Relaxed point defects in MgZnSiO4 (Imma)

Each is one defect in a periodic cell, named by the atoms that it adds and removes. Nearby atoms may have rearranged, and its site needn't be the most stable one. Unless it was free, the lattice is the bulk crystal's, which may come from another functional.

One Si vacancy (Mg16O64Si15Zn16, charge -4), loosely relaxed in r2SCAN:
111
Lattice="-5.6906 0 -8.3388 -5.6906 0 8.3388 0 11.5079 0" pbc="T T T"
Mg -5.69 5.754 -8.304
Mg -5.69 0.012 -8.118
Mg -5.691 8.645 -8.029
O -5.69 2.97 -6.612
Zn -7.097 1.5 -6.206
Zn -4.284 1.5 -6.206
Zn -7.1 4.309 -6.209
Zn -4.281 4.309 -6.208
O -5.69 5.799 -6.207
O -5.691 8.414 -6.157
O -5.691 0.107 -6.068
Si -5.691 7.161 -5.217
Mg -8.32 8.733 -4.452
Mg -3.059 8.733 -4.451
O -7.056 7.152 -4.267
O -4.325 7.152 -4.267
Si -5.691 -0.001 -4.169
O -7.042 1.248 -4.211
O -4.34 1.247 -4.211
Mg -8.527 5.754 -4.17
Mg -2.854 5.754 -4.17
O -7.055 4.358 -4.074
O -4.326 4.358 -4.074
O -7.041 10.26 -4.134
O -4.34 10.261 -4.134
Mg -8.32 2.776 -3.89
Mg -3.062 2.775 -3.89
Si -5.691 4.347 -3.123
O -8.551 8.609 -2.398
O -2.83 8.609 -2.397
O -5.69 11.4 -2.267
O -5.69 3.094 -2.183
O -8.527 5.603 -2.06
O -2.854 5.604 -2.06
O -5.691 5.709 -2.134
Zn -7.1 7.199 -2.133
Zn -4.281 7.199 -2.133
Zn -7.097 10.011 -2.135
Zn -4.286 10.009 -2.137
Zn -9.954 10.079 -2.061
Zn -1.428 10.08 -2.059
O -8.601 0.159 -2.038
O -2.78 0.159 -2.038
O -8.538 2.88 -1.81
O -2.842 2.88 -1.809
O -5.691 8.538 -1.729
Si -8.537 1.393 -0.989
Si -2.843 1.393 -0.989
Si -8.529 4.363 -0.989
Si -2.852 4.363 -0.989
Mg -5.691 2.864 -0.312
Mg -5.69 11.498 -0.221
O -9.896 1.442 -0.079
O -7.166 1.393 -0.1
O -4.215 1.394 -0.101
O -1.485 1.442 -0.079
O -9.907 4.349 -0.123
O -1.474 4.349 -0.123
O -7.192 4.365 -0.052
O -4.189 4.365 -0.052
Mg -5.691 5.755 -0.038
O -9.88 7.145 0.051
O -1.501 7.145 0.051
O -7.164 7.161 0.121
O -4.217 7.16 0.122
O -9.906 10.116 0.1
O -7.175 10.067 0.077
O -4.206 10.067 0.078
O -1.475 10.116 0.1
Mg -5.691 8.628 0.258
Si -8.542 7.146 0.987
Si -2.839 7.146 0.987
Si -8.534 10.116 0.987
Si -2.848 10.116 0.987
O -5.69 2.864 1.75
O -8.534 8.629 1.807
O -2.848 8.63 1.807
O -8.471 11.35 2.037
O -2.91 11.351 2.037
Zn -7.118 1.43 2.059
Zn -4.264 1.43 2.059
Zn -7.112 4.293 2.099
Zn -4.27 4.293 2.099
O -8.545 5.906 2.059
O -5.691 5.891 2.129
O -2.836 5.906 2.059
O -5.691 11.347 2.112
O -8.52 2.902 2.395
O -2.861 2.901 2.395
O -5.691 8.622 2.352
Si -5.691 7.147 3.197
Si -5.691 10.109 3.185
O -7.062 7.171 4.079
O -4.32 7.17 4.08
O -7.053 10.078 4.083
O -4.328 10.078 4.083
Mg -8.506 0.002 4.169
Mg -2.875 0.001 4.168
O -7.052 1.432 4.254
O -4.328 1.432 4.254
O -7.062 4.339 4.258
O -4.32 4.339 4.258
Si -5.691 4.363 5.141
Si -5.69 1.4 5.153
O -5.691 2.887 5.986
O -5.69 0.163 6.227
O -5.691 5.619 6.208
Zn -7.112 7.216 6.238
Zn -4.269 7.216 6.238
O -5.691 8.646 6.587
Mg -5.69 2.882 8.079

One Si vacancy (Mg16O64Si15Zn16, charge -3, atomic moments summing to 0.9 μB), loosely relaxed in r2SCAN:
111
Lattice="-5.6906 0 -8.3388 -5.6906 0 8.3388 0 11.5079 0" pbc="T T T"
Mg -5.691 5.756 -8.311
Mg -5.69 0.01 -8.158
Mg -5.691 8.636 -8.026
O -5.69 2.951 -6.606
Zn -7.117 1.512 -6.22
Zn -4.265 1.512 -6.219
Zn -7.096 4.318 -6.21
Zn -4.285 4.318 -6.21
O -5.691 5.804 -6.209
O -5.691 8.429 -6.147
O -5.689 0.117 -6.046
Si -5.691 7.166 -5.217
Mg -8.335 8.718 -4.459
Mg -3.046 8.718 -4.459
O -7.054 7.155 -4.263
O -4.327 7.155 -4.263
Si -5.691 0 -4.171
O -7.033 1.242 -4.222
O -4.348 1.243 -4.222
Mg -8.525 5.754 -4.17
Mg -2.856 5.755 -4.17
O -7.054 4.354 -4.077
O -4.327 4.354 -4.077
O -7.031 10.268 -4.121
O -4.349 10.268 -4.121
Mg -8.335 2.791 -3.882
Mg -3.046 2.792 -3.881
Si -5.691 4.343 -3.123
O -8.543 8.623 -2.4
O -2.837 8.622 -2.399
O -5.692 11.392 -2.294
O -5.69 3.08 -2.193
O -8.53 5.604 -2.058
O -2.852 5.604 -2.058
O -5.691 5.705 -2.132
Zn -7.096 7.19 -2.13
Zn -4.285 7.191 -2.13
Zn -7.116 9.998 -2.121
Zn -4.265 9.997 -2.123
Zn -9.963 10.08 -2.067
Zn -1.419 10.079 -2.066
O -8.582 0.158 -2.037
O -2.798 0.159 -2.038
O -8.542 2.877 -1.802
O -2.839 2.877 -1.802
O -5.691 8.558 -1.735
Si -8.534 1.394 -0.981
Si -2.846 1.394 -0.981
Si -8.531 4.365 -0.983
Si -2.85 4.365 -0.983
Mg -5.691 2.873 -0.314
Mg -5.69 11.499 -0.184
O -9.895 1.434 -0.066
O -7.16 1.39 -0.097
O -4.221 1.39 -0.098
O -1.485 1.434 -0.066
O -9.908 4.347 -0.113
O -1.473 4.347 -0.113
O -7.193 4.361 -0.048
O -4.189 4.361 -0.048
Mg -5.691 5.753 -0.03
O -9.879 7.148 0.047
O -1.502 7.148 0.047
O -7.164 7.162 0.112
O -4.218 7.162 0.112
O -9.911 10.119 0.096
O -7.176 10.075 0.065
O -4.205 10.075 0.065
O -1.47 10.119 0.096
Mg -5.691 8.621 0.26
Si -8.54 7.144 0.982
Si -2.841 7.144 0.982
Si -8.537 10.115 0.979
Si -2.845 10.115 0.979
O -5.691 2.868 1.757
O -8.53 8.632 1.801
O -2.851 8.632 1.801
O -8.489 11.351 2.036
O -2.892 11.351 2.036
Zn -7.109 1.43 2.065
Zn -4.272 1.43 2.065
Zn -7.113 4.297 2.1
Zn -4.268 4.298 2.1
O -8.542 5.905 2.057
O -5.691 5.894 2.132
O -2.839 5.905 2.057
O -5.691 11.344 2.112
O -8.528 2.886 2.398
O -2.854 2.887 2.397
O -5.69 8.622 2.354
Si -5.69 7.146 3.202
Si -5.69 10.105 3.187
O -7.064 7.174 4.086
O -4.317 7.174 4.086
O -7.055 10.078 4.083
O -4.325 10.078 4.083
Mg -8.491 0.001 4.169
Mg -2.89 0.001 4.169
O -7.056 1.431 4.254
O -4.326 1.431 4.254
O -7.064 4.335 4.251
O -4.318 4.335 4.251
Si -5.691 4.363 5.135
Si -5.691 1.405 5.15
O -5.691 2.888 5.984
O -5.69 0.166 6.226
O -5.691 5.615 6.205
Zn -7.113 7.212 6.237
Zn -4.268 7.212 6.237
O -5.69 8.641 6.58
Mg -5.691 2.889 8.077

One interstitial O atom (Mg16O65Si16Zn16, charge -2), loosely relaxed in r2SCAN:
113
Lattice="-5.6906 0 -8.3388 -5.6906 0 8.3388 0 11.5079 0" pbc="T T T"
Mg -5.696 5.788 -8.326
Mg -5.794 8.697 -7.948
O -5.693 2.898 -6.567
Zn -4.276 1.455 -6.247
O -5.661 5.835 -6.205
O -5.623 11.483 -6.224
O -5.221 8.476 -5.904
Si -5.835 10.077 -5.259
Si -5.591 7.087 -5.131
O -7.014 7.185 -4.315
O -4.397 10.132 -4.284
Mg -8.529 0.017 -4.153
Mg -2.905 11.493 -4.188
O -4.327 1.449 -4.075
O -7.063 1.453 -4.056
O -4.315 4.309 -4.067
O -7.058 4.352 -4.082
O -4.296 7.02 -4.13
O -7 10.2 -4.038
Mg -8.528 2.89 -3.919
Mg -2.844 2.859 -3.906
Si -5.688 1.389 -3.177
Si -5.692 4.354 -3.186
O -8.537 8.61 -2.439
O -2.864 8.627 -2.431
O -5.698 2.884 -2.347
O -5.668 0.196 -2.066
O -2.868 0.198 -2.107
O -8.532 5.609 -2.06
O -5.72 5.587 -2.116
O -2.815 5.588 -2.054
Zn -7.1 7.243 -2.093
Zn -4.268 7.2 -2.084
Zn -1.435 7.243 -2.078
Zn -7.093 10.058 -2.057
Zn -4.267 10.071 -2.084
O -8.554 0.158 -2.037
O -8.534 2.885 -1.816
O -2.837 2.885 -1.824
O -5.673 8.628 -1.742
Si -8.536 1.399 -0.977
Si -2.846 1.39 -0.995
Si -8.542 4.369 -0.989
Si -2.843 4.355 -0.984
Mg -5.69 2.859 -0.265
O -9.906 1.443 -0.094
O -7.168 1.421 -0.082
O -4.208 1.448 -0.097
O -1.471 1.454 -0.116
O -7.182 4.325 -0.082
O -4.22 4.31 -0.104
O -9.91 4.351 -0.099
O -1.476 4.353 -0.089
O -1.538 10.204 -0.142
Mg -5.724 5.724 -0.034
O -4.24 7.024 -0.037
Mg -5.631 11.493 0.015
O -9.894 7.17 0.087
O -7.157 7.155 0.067
O -1.52 7.187 0.144
O -9.895 10.099 0.097
O -7.145 10.107 0.062
O -4.14 10.129 0.113
Mg -5.573 8.634 0.29
Si -2.942 7.088 0.961
Si -8.521 7.158 0.969
Si -8.51 10.119 0.969
Si -2.698 10.078 1.083
O -3.309 8.478 1.735
O -5.692 2.88 1.778
O -8.442 8.639 1.782
O -2.874 5.836 2.035
O -8.502 11.362 2.04
Zn -7.112 1.44 2.084
Zn -1.422 1.435 2.084
Zn -4.258 1.455 2.074
Zn -9.953 4.297 2.087
Zn -7.113 4.306 2.084
Zn -4.272 4.297 2.081
Zn -1.422 4.295 2.084
O -8.526 5.914 2.054
O -5.699 5.915 2.114
O -1.417 9.54 2.076
O -5.722 11.361 2.126
O -2.911 11.479 2.053
O -8.533 2.88 2.39
O -2.841 2.897 2.395
O -5.78 8.638 2.385
Si -5.706 7.158 3.2
Si -5.716 10.119 3.198
Mg -2.743 8.694 3.779
Mg -8.658 8.634 3.875
O -7.07 7.156 4.1
O -4.331 7.17 4.079
O -7.082 10.107 4.104
O -4.331 10.098 4.069
O -7.057 1.421 4.249
O -7.043 4.324 4.25
Mg -8.5 5.723 4.203
Mg -2.838 5.788 4.155
O -4.32 1.443 4.26
O -4.315 4.35 4.266
Si -5.689 1.398 5.144
Si -5.683 4.369 5.157
O -5.69 2.885 5.983
O -5.672 0.157 6.204
O -5.693 5.609 6.228
Zn -7.133 10.057 6.219
Zn -4.268 7.223 6.253
Zn -4.267 10.027 6.254
O -5.689 8.611 6.606
Mg -5.697 2.891 8.086
Mg -5.698 0.018 8.319

One interstitial O atom (Mg16O65Si16Zn16, charge -1, atomic moments summing to 0.9 μB), loosely relaxed in r2SCAN:
113
Lattice="-5.6906 0 -8.3388 -5.6906 0 8.3388 0 11.5079 0" pbc="T T T"
Mg -5.698 5.768 -8.306
Mg -5.704 8.631 -8.012
O -5.687 2.913 -6.569
Zn -7.104 1.463 -6.253
O -5.592 0.046 -6.193
Zn -7.114 4.297 -6.242
Zn -4.26 4.304 -6.235
O -5.678 5.831 -6.17
O -5.359 8.459 -5.846
Si -5.767 10.1 -5.3
Si -5.633 7.054 -5.066
O -4.383 10.135 -4.307
Mg -2.903 0.001 -4.207
Mg -8.537 5.748 -4.157
O -7.051 7.147 -4.249
O -7.071 10.08 -4.25
O -7.067 1.415 -4.062
O -4.321 1.455 -4.072
O -7.055 4.33 -4.06
Mg -2.817 5.723 -4.12
O -4.304 7.029 -4.112
O -4.313 4.309 -4.048
Mg -8.528 2.871 -3.91
Mg -2.839 2.862 -3.895
Si -5.687 1.379 -3.19
Si -5.687 4.338 -3.164
O -8.545 8.623 -2.39
O -2.86 8.64 -2.416
O -5.699 2.858 -2.337
O -8.54 0.142 -2.054
O -5.689 0.14 -2.113
O -2.88 0.21 -2.122
O -5.706 5.574 -2.09
Zn -9.967 7.209 -2.064
Zn -7.107 7.211 -2.076
Zn -1.436 7.237 -2.069
Zn -9.957 10.051 -2.066
Zn -7.081 10.051 -2.142
Zn -4.258 10.066 -2.084
O -8.536 5.611 -2.044
O -2.823 5.613 -2.025
Zn -4.264 7.197 -2.049
O -8.529 2.883 -1.815
O -2.842 2.9 -1.813
O -5.687 8.623 -1.77
Si -8.527 1.391 -0.99
Si -2.845 1.398 -0.999
Si -8.535 4.364 -0.978
Si -2.841 4.365 -0.966
Mg -5.686 2.862 -0.257
O -1.664 10.33 -0.248
O -9.897 1.438 -0.107
O -7.16 1.411 -0.094
O -4.213 1.42 -0.103
O -1.474 1.474 -0.11
O -9.903 4.349 -0.089
O -7.175 4.326 -0.073
O -4.214 4.326 -0.079
O -1.475 4.36 -0.074
Mg -5.708 5.733 -0.001
Mg -5.664 11.486 0
O -4.235 7.106 0.056
O -9.902 7.161 0.1
O -7.167 7.154 0.085
O -1.502 7.196 0.143
O -9.922 10.104 0.116
O -7.171 10.093 0.054
O -4.201 10.081 0.129
Mg -5.662 8.635 0.264
Si -2.899 7.121 1.002
Si -8.53 7.152 0.988
Si -8.522 10.125 0.972
Si -2.762 10.113 1.02
O -1.149 9.718 1.657
O -5.685 2.872 1.78
O -8.488 8.641 1.798
O -3.066 8.554 1.832
O -8.501 11.373 2.034
O -2.9 11.438 2.05
Zn -7.103 1.443 2.084
Zn -4.258 1.45 2.07
Zn -9.94 1.502 2.077
Zn -7.11 4.302 2.089
Zn -4.267 4.295 2.09
O -8.538 5.915 2.072
O -5.704 5.895 2.129
O -2.866 5.865 2.062
O -5.714 11.354 2.117
O -8.522 2.89 2.399
O -2.839 2.89 2.4
O -5.733 8.621 2.369
Si -5.71 7.144 3.203
Si -5.711 10.11 3.182
Mg -8.646 8.623 3.892
Mg -2.863 8.62 3.91
O -7.074 7.166 4.101
O -4.34 7.155 4.096
O -7.086 10.093 4.077
O -4.348 10.089 4.085
O -7.053 1.418 4.244
Mg -2.853 11.504 4.155
O -4.318 1.429 4.253
O -7.048 4.331 4.265
O -4.317 4.339 4.272
Si -5.687 1.398 5.139
Si -5.684 4.367 5.165
O -5.688 2.879 5.983
Zn -7.106 10.068 6.139
O -5.676 0.154 6.2
O -5.693 5.609 6.236
O -5.694 8.626 6.601
Mg -5.689 2.899 8.085
Mg -5.701 0.043 8.314

One interstitial Mg atom (Mg17O64Si16Zn16, charge +2), loosely relaxed in r2SCAN:
113
Lattice="-5.6906 0 -8.3388 -5.6906 0 8.3388 0 11.5079 0" pbc="T T T"
Mg -5.678 8.606 -8.103
O -5.644 2.78 -6.713
O -5.674 11.371 -6.259
O -5.694 5.792 -6.24
O -5.685 8.591 -6.005
Si -5.685 7.091 -5.18
Si -5.68 10.099 -5.19
Zn -5.857 2.973 -4.912
O -7.046 7.112 -4.282
O -4.319 7.109 -4.287
O -7.042 10.096 -4.288
O -4.313 10.087 -4.294
Mg -8.515 5.74 -4.177
Mg -8.508 11.48 -4.187
O -4.388 1.45 -4.096
O -6.993 1.469 -4.001
O -4.393 4.255 -4
Mg -8.588 2.853 -3.879
Mg -2.807 2.851 -3.932
O -7.007 4.273 -3.916
Si -5.657 1.329 -3.04
Si -5.663 4.382 -2.957
O -8.52 8.61 -2.423
O -2.835 8.606 -2.425
O -5.644 2.839 -2.217
O -8.495 0.133 -2.089
O -2.865 0.133 -2.113
O -8.504 5.588 -2.077
O -2.858 5.577 -2.1
Zn -7.112 7.212 -2.071
Zn -4.247 7.216 -2.08
Zn -7.112 10.014 -2.08
Zn -4.25 10.003 -2.091
O -5.659 0.073 -2.048
O -5.663 5.653 -1.99
O -2.854 2.85 -1.856
O -8.511 2.849 -1.821
O -5.683 8.613 -1.794
Si -8.501 1.359 -1
Si -2.851 1.363 -1.036
Si -8.5 4.343 -1.015
Si -2.85 4.336 -1.038
O -1.447 1.387 -0.191
Mg -5.669 2.847 -0.184
O -9.904 4.315 -0.166
O -1.438 4.302 -0.195
O -9.879 1.374 -0.118
O -7.149 1.391 -0.078
O -4.175 1.389 -0.077
O -7.16 4.313 -0.079
O -4.173 4.312 -0.076
Mg -5.674 11.463 0.028
Mg -5.676 5.758 0.058
O -9.894 7.139 0.071
O -1.469 7.127 0.066
O -7.156 7.158 0.082
O -4.206 7.161 0.076
O -9.887 10.069 0.057
O -7.156 10.071 0.079
O -4.203 10.065 0.07
O -1.47 10.081 0.052
Mg -5.684 8.614 0.246
Si -2.836 10.083 0.948
Si -8.524 7.145 0.961
Si -2.839 7.147 0.955
Si -8.525 10.096 0.961
Zn -1.528 1.316 1.813
O -5.663 2.849 1.814
Zn -9.818 4.363 1.835
Zn -1.567 4.402 1.768
O -8.536 8.619 1.796
O -2.82 8.616 1.792
Mg -9.882 1.334 1.922
O -8.519 5.891 2.034
O -2.855 5.898 2.036
O -2.845 11.336 2.028
O -8.536 11.356 2.026
Zn -7.096 1.42 2.084
Zn -4.27 1.416 2.092
Zn -7.093 4.271 2.097
Zn -4.28 4.287 2.11
O -5.682 5.865 2.118
O -5.68 11.341 2.109
O -5.677 8.604 2.341
O -8.594 2.859 2.369
O -2.712 2.879 2.402
Si -5.679 7.127 3.177
Si -5.675 10.085 3.172
Mg -8.54 8.602 3.881
Mg -2.818 8.608 3.885
Mg -8.539 5.735 4.145
O -7.054 7.142 4.06
O -4.307 7.145 4.065
O -7.049 10.066 4.059
O -4.302 10.073 4.058
Mg -8.523 11.466 4.144
O -7.056 1.39 4.21
O -4.3 1.391 4.204
O -7.061 4.314 4.219
O -4.302 4.319 4.218
Si -5.679 1.358 5.094
Si -5.683 4.349 5.102
O -5.672 2.851 5.91
O -5.672 0.12 6.165
O -5.678 5.592 6.167
Zn -7.098 7.195 6.2
Zn -4.254 7.202 6.207
Zn -7.098 10.018 6.202
Zn -4.253 10.022 6.204
O -5.678 8.606 6.543
Mg -5.653 2.833 7.942
Mg -5.667 5.757 8.236
Mg -5.667 11.452 8.24

One interstitial Zn atom (Mg16O64Si16Zn17, charge +1, atomic moments summing to 0.7 μB), loosely relaxed in r2SCAN:
113
Lattice="-5.6906 0 -8.3388 -5.6906 0 8.3388 0 11.5079 0" pbc="T T T"
Mg -5.677 8.597 -8.098
O -5.681 2.845 -6.768
O -5.676 5.842 -6.255
O -5.676 11.354 -6.254
O -5.677 8.597 -6
Si -5.677 7.1 -5.176
Si -5.677 10.094 -5.176
Zn -5.662 2.843 -4.914
O -7.041 7.115 -4.279
O -4.313 7.114 -4.278
O -7.041 10.08 -4.279
O -4.312 10.079 -4.278
Mg -8.5 5.721 -4.19
Mg -8.5 11.474 -4.19
O -6.991 1.437 -3.95
O -6.992 4.25 -3.951
O -4.362 1.436 -3.944
Mg -8.552 2.843 -3.908
Mg -2.799 2.843 -3.904
O -4.362 4.25 -3.946
Si -5.679 1.32 -2.964
Si -5.679 4.366 -2.965
O -8.523 8.598 -2.419
O -2.832 8.598 -2.418
O -5.68 2.843 -2.175
O -8.498 0.105 -2.092
O -2.858 0.104 -2.091
O -8.499 5.583 -2.091
O -2.857 5.584 -2.091
Zn -7.109 7.201 -2.078
Zn -4.248 7.201 -2.079
Zn -7.109 9.993 -2.078
Zn -4.248 9.995 -2.078
O -5.68 0.037 -2
O -5.679 5.648 -2
O -8.504 2.844 -1.841
O -2.852 2.844 -1.839
O -5.678 8.597 -1.786
Si -8.499 1.351 -1.031
Si -2.857 1.35 -1.031
Si -8.499 4.336 -1.031
Si -2.857 4.337 -1.03
O -9.901 1.372 -0.187
O -1.456 1.371 -0.187
Mg -5.678 2.843 -0.167
O -9.901 4.314 -0.188
O -1.455 4.315 -0.187
O -7.168 1.377 -0.082
O -4.189 1.377 -0.083
O -7.168 4.309 -0.082
O -4.188 4.309 -0.082
Mg -5.678 5.745 0.051
O -9.887 7.131 0.063
O -7.153 7.148 0.083
O -4.202 7.147 0.084
O -1.467 7.132 0.063
O -7.153 10.046 0.084
O -4.202 10.047 0.084
O -9.887 10.063 0.063
O -1.467 10.062 0.064
Mg -5.678 11.449 0.051
Mg -5.677 8.597 0.249
Si -8.523 7.129 0.96
Si -2.832 7.128 0.96
Si -8.523 10.067 0.96
Si -2.831 10.067 0.961
Zn -9.838 1.328 1.832
Zn -1.514 1.331 1.835
O -5.679 2.844 1.82
Zn -9.836 4.36 1.831
Zn -1.515 4.356 1.835
O -8.537 8.598 1.801
O -2.818 8.597 1.801
O -8.514 5.882 2.036
O -2.838 5.88 2.036
O -8.514 11.313 2.036
O -2.838 11.314 2.036
Zn -7.093 1.415 2.101
Zn -4.262 1.415 2.1
Zn -7.093 4.272 2.101
Zn -4.262 4.272 2.1
O -5.677 5.863 2.116
O -5.677 11.333 2.116
O -5.677 8.597 2.344
O -8.599 2.842 2.394
O -2.76 2.843 2.391
Si -5.677 7.118 3.178
Si -5.677 10.077 3.178
Mg -8.536 8.597 3.89
Mg -2.817 8.598 3.889
O -7.051 7.134 4.063
O -4.302 7.135 4.062
O -7.051 10.06 4.062
O -4.302 10.06 4.061
O -7.056 1.376 4.226
O -4.298 1.376 4.226
O -7.056 4.31 4.227
O -4.298 4.31 4.226
Mg -8.544 5.721 4.15
Mg -8.544 11.473 4.15
Si -5.677 1.345 5.107
Si -5.677 4.342 5.108
O -5.678 2.843 5.912
O -5.677 0.1 6.172
O -5.677 5.587 6.172
Zn -7.1 7.184 6.208
Zn -4.255 7.184 6.207
Zn -7.099 10.011 6.208
Zn -4.256 10.012 6.206
O -5.677 8.597 6.545
Mg -5.679 2.843 7.927
Mg -5.678 5.746 8.255
Mg -5.678 11.448 8.255

One interstitial Si atom (Mg16O64Si17Zn16, charge +4), loosely relaxed in r2SCAN:
113
Lattice="-5.6906 0 -8.3388 -5.6906 0 8.3388 0 11.5079 0" pbc="T T T"
Mg -5.702 8.631 -8.059
O -5.77 2.876 -6.286
O -5.677 5.875 -6.222
O -5.675 11.385 -6.222
O -5.716 8.63 -5.966
Si -6.819 2.879 -5.075
Si -5.693 7.147 -5.138
Si -5.692 10.114 -5.138
O -7.074 7.108 -4.268
O -4.331 7.153 -4.254
O -4.331 10.107 -4.253
O -7.074 10.155 -4.268
O -4.274 1.432 -4.062
O -6.902 1.573 -4.07
O -6.899 4.184 -4.069
O -4.273 4.322 -4.061
Mg -2.805 2.877 -3.952
Si -5.527 1.388 -3.054
Si -5.526 4.367 -3.054
O -8.54 8.631 -2.421
O -2.857 8.631 -2.39
O -5.585 2.877 -2.258
O -5.682 0.141 -2.072
O -2.843 0.147 -2.068
O -8.511 0.215 -2.077
O -8.511 5.54 -2.076
O -5.681 5.614 -2.071
O -2.844 5.607 -2.068
Zn -7.134 7.224 -2.064
Zn -4.278 7.241 -2.091
Zn -1.441 7.224 -2.112
Zn -7.134 10.038 -2.064
Zn -4.277 10.021 -2.091
O -2.826 2.877 -1.846
O -5.717 8.631 -1.805
O -8.503 2.877 -1.731
Si -2.832 1.395 -1.028
Si -2.832 4.359 -1.028
Si -8.497 1.38 -0.926
Si -8.497 4.375 -0.926
O -1.403 1.457 -0.179
Mg -5.646 2.877 -0.18
O -1.403 4.297 -0.179
O -9.897 1.431 -0.05
Mg -11.29 5.799 -0.131
O -7.134 1.418 -0.034
O -4.139 1.415 -0.044
O -9.897 4.324 -0.05
O -7.134 4.337 -0.034
O -4.139 4.339 -0.044
Mg -5.693 5.782 0.018
Mg -5.694 11.48 0.018
O -1.497 7.11 0.126
O -9.894 7.177 0.06
O -7.181 7.164 0.06
O -4.247 7.187 0.056
O -9.894 10.085 0.06
O -7.181 10.098 0.06
O -4.246 10.076 0.056
O -1.496 10.153 0.126
Mg -5.734 8.631 0.241
Si -2.903 7.191 0.95
Si -2.902 10.073 0.949
Si -8.534 7.161 0.969
Si -8.534 10.101 0.969
Zn -1.544 0.958 1.647
Zn -1.55 4.795 1.646
O -5.607 2.876 1.836
O -8.542 8.631 1.804
O -2.875 8.632 1.804
O -8.534 5.919 2.048
O -8.534 11.343 2.048
Zn -9.873 1.364 2.057
Zn -7.12 1.446 2.082
Zn -4.365 1.365 2.108
Zn -7.12 4.308 2.082
Zn -9.874 4.39 2.057
Zn -4.365 4.388 2.109
O -5.724 5.917 2.113
O -2.965 5.959 2.076
O -5.724 11.344 2.113
O -2.964 11.307 2.076
O -5.708 8.631 2.344
O -8.571 2.877 2.351
O -2.596 2.884 2.582
Si -5.714 7.165 3.188
Si -5.714 10.096 3.188
Mg -8.547 8.631 3.902
Mg -2.852 8.631 3.895
O -7.069 7.177 4.093
O -4.347 7.185 4.09
O -7.069 10.084 4.093
O -4.347 10.077 4.089
O -7.075 1.414 4.22
O -4.35 1.361 4.193
O -7.075 4.34 4.22
O -4.35 4.394 4.195
Mg -8.52 5.785 4.163
Mg -2.897 5.806 4.199
Mg -8.521 11.477 4.163
Mg -2.897 11.456 4.198
Mg -3.3 2.877 4.734
Si -5.726 1.353 5.107
Si -5.726 4.402 5.108
O -5.609 2.877 5.893
O -5.68 0.14 6.189
O -5.68 5.615 6.19
Zn -4.284 7.255 6.223
Zn -7.132 10.038 6.225
Zn -4.284 10.006 6.222
O -5.73 8.631 6.597
Mg -5.619 2.877 7.967
Mg -5.598 11.463 8.205

One interstitial Si atom (Mg16O64Si17Zn16, charge +3, atomic moments summing to 0.7 μB), loosely relaxed in r2SCAN:
113
Lattice="-5.6906 0 -8.3388 -5.6906 0 8.3388 0 11.5079 0" pbc="T T T"
Mg -5.689 8.634 -8.06
O -5.758 3.111 -6.359
O -5.586 11.3 -6.263
O -5.652 5.942 -6.249
O -5.701 8.629 -5.96
Si -6.904 2.677 -5.258
Si -5.678 7.155 -5.135
Si -5.661 10.099 -5.131
O -7.065 7.104 -4.273
O -7.051 10.163 -4.274
O -6.899 4.079 -4.157
O -4.319 7.166 -4.245
O -4.309 10.093 -4.232
O -4.346 1.426 -4.082
O -4.262 4.332 -4.063
O -7.014 1.581 -3.945
Mg -2.829 2.877 -3.94
Si -5.573 4.332 -3.125
Si -5.588 1.391 -3.044
O -8.526 8.625 -2.428
O -2.846 8.629 -2.384
O -5.585 2.878 -2.255
O -5.685 0.132 -2.058
O -2.855 0.152 -2.072
O -8.508 5.535 -2.089
O -5.715 5.585 -2.126
O -2.855 5.616 -2.061
Zn -7.126 7.206 -2.081
Zn -4.281 7.222 -2.102
Zn -1.437 7.227 -2.096
Zn -7.13 10.038 -2.052
Zn -4.276 10.018 -2.091
O -8.527 0.189 -2.045
O -2.832 2.877 -1.832
O -5.714 8.617 -1.811
O -8.518 2.874 -1.725
Si -2.829 1.393 -1.018
Si -2.848 4.365 -1.019
Si -8.509 1.381 -0.921
Si -8.508 4.374 -0.932
O -1.406 1.423 -0.174
Mg -5.655 2.881 -0.186
O -1.433 4.326 -0.163
O -9.899 4.342 -0.058
O -4.168 4.342 -0.057
Mg -11.298 5.804 -0.113
Mg -11.274 11.462 -0.148
O -9.905 1.436 -0.036
O -7.139 1.415 -0.039
O -4.141 1.413 -0.037
O -7.147 4.34 -0.036
Mg -5.694 5.765 -0.002
O -9.88 7.182 0.049
O -4.241 7.173 0.044
O -9.872 10.078 0.046
O -4.25 10.056 0.038
Mg -5.682 11.487 0.035
O -1.49 7.132 0.104
O -7.172 7.16 0.058
O -7.163 10.093 0.074
O -1.498 10.142 0.122
Mg -5.728 8.619 0.236
Si -2.892 7.171 0.936
Si -2.91 10.048 0.938
Si -8.527 7.16 0.966
Si -8.524 10.104 0.973
Zn -1.503 0.833 1.677
Zn -1.491 4.776 1.719
O -5.631 2.88 1.831
O -8.535 8.63 1.806
O -2.875 8.61 1.791
Zn -9.894 1.38 2.059
Zn -7.108 1.448 2.091
Zn -4.297 1.424 2.109
Zn -7.116 4.303 2.089
Zn -9.873 4.409 2.079
Zn -4.346 4.379 2.118
O -8.523 5.923 2.052
O -5.71 5.921 2.111
O -2.94 5.955 2.06
O -2.994 11.249 2.069
O -8.522 11.345 2.051
O -5.704 11.368 2.125
O -5.695 8.642 2.347
O -8.572 2.861 2.362
O -2.756 3.039 2.609
Si -5.7 7.168 3.185
Si -5.698 10.114 3.19
Mg -8.524 8.631 3.91
Mg -2.837 8.637 3.886
O -7.056 7.179 4.092
O -4.33 7.189 4.082
O -7.06 10.094 4.09
O -4.333 10.087 4.097
O -7.08 1.423 4.24
O -4.345 1.397 4.221
O -7.083 4.341 4.237
O -4.374 4.411 4.238
Mg -8.518 5.783 4.176
Mg -2.884 5.784 4.175
Mg -8.528 11.489 4.165
Mg -2.878 11.489 4.204
Mg -3.225 2.921 4.71
Si -5.723 1.378 5.126
Si -5.739 4.401 5.141
O -5.647 2.886 5.939
O -5.681 0.139 6.184
O -5.699 5.633 6.207
Zn -4.279 7.247 6.21
Zn -7.126 10.044 6.221
Zn -4.27 10.008 6.213
O -5.715 8.641 6.59
Mg -5.654 2.891 8.042
